Relaxed structures from a DFT study of the gas-phase ligand exchange MoO2Cl2 + Al(C2H5)3 → MoO2(C2H5)Cl + Al(C2H5)2Cl

They can include metastable forms and fragments. Learned potentials proposed many of the starting structures.

A free molecule (2 C, 1 Cl, 5 H, 1 Mo and 2 O atoms, singlet), relaxed in ωB97X-D3(BJ):
11
pbc="F F F"
Mo 0.902 0.462 -1.197
C -0.672 -0.44 -0.163
H -1.583 0.075 -0.519
H -0.751 -1.495 -0.473
C -0.468 -0.29 1.347
H 0.421 -0.844 1.686
H -1.338 -0.679 1.901
H -0.34 0.764 1.643
Cl 0.914 2.674 -0.741
O 0.648 0.115 -2.806
O 2.266 -0.342 -0.68

The products' complex (1 Al, 6 C, 2 Cl, 15 H, 1 Mo and 2 O atoms, singlet), relaxed in ωB97X-D3(BJ):
27
pbc="F F F"
Mo -1.529 -0.313 0.863
Cl -1.935 1.364 2.328
Cl -0.011 1.591 -0.322
O -2.558 -1.459 1.46
O 0.034 -1.078 0.852
Al 1.47 -0.057 0.175
C 2.073 -0.934 -1.461
H 2.85 -0.306 -1.933
H 2.594 -1.866 -1.172
C 0.967 -1.25 -2.478
H 0.479 -0.328 -2.835
H 1.344 -1.781 -3.368
H 0.179 -1.884 -2.036
C 2.59 0.505 1.668
H 3.225 -0.348 1.972
H 3.298 1.275 1.307
C 1.81 1.039 2.878
H 1.118 0.279 3.282
H 2.469 1.344 3.708
H 1.197 1.914 2.609
C -2.403 -0.306 -1.037
H -2.836 -1.295 -1.241
H -1.66 -0.053 -1.802
C -3.475 0.778 -0.875
H -3.034 1.776 -0.734
H -4.154 0.574 -0.029
H -4.102 0.819 -1.781

The reactants' complex (1 Al, 6 C, 2 Cl, 15 H, 1 Mo and 2 O atoms, singlet), relaxed in ωB97X-D3(BJ):
27
pbc="F F F"
Mo -1.151 2.497 -0.055
Cl 0.074 4.292 -0.538
Cl -2.644 3.014 1.511
O -1.941 1.986 -1.403
O -0.176 1.235 0.491
Al 0.269 -0.704 -0.022
C 0.899 -1.329 1.737
H 0.078 -1.242 2.474
H 1.11 -2.415 1.678
C 2.144 -0.59 2.25
H 2.997 -0.709 1.561
H 1.964 0.496 2.338
H 2.479 -0.939 3.243
C 1.583 -0.293 -1.443
H 1.711 -1.223 -2.029
H 2.579 -0.082 -1.015
C 1.175 0.841 -2.395
H 0.161 0.691 -2.805
H 1.178 1.821 -1.884
H 1.855 0.955 -3.257
C -1.542 -1.235 -0.612
H -1.82 -0.726 -1.553
H -1.48 -2.307 -0.882
C -2.652 -1.051 0.434
H -3.638 -1.412 0.093
H -2.418 -1.581 1.372
H -2.795 0.01 0.712
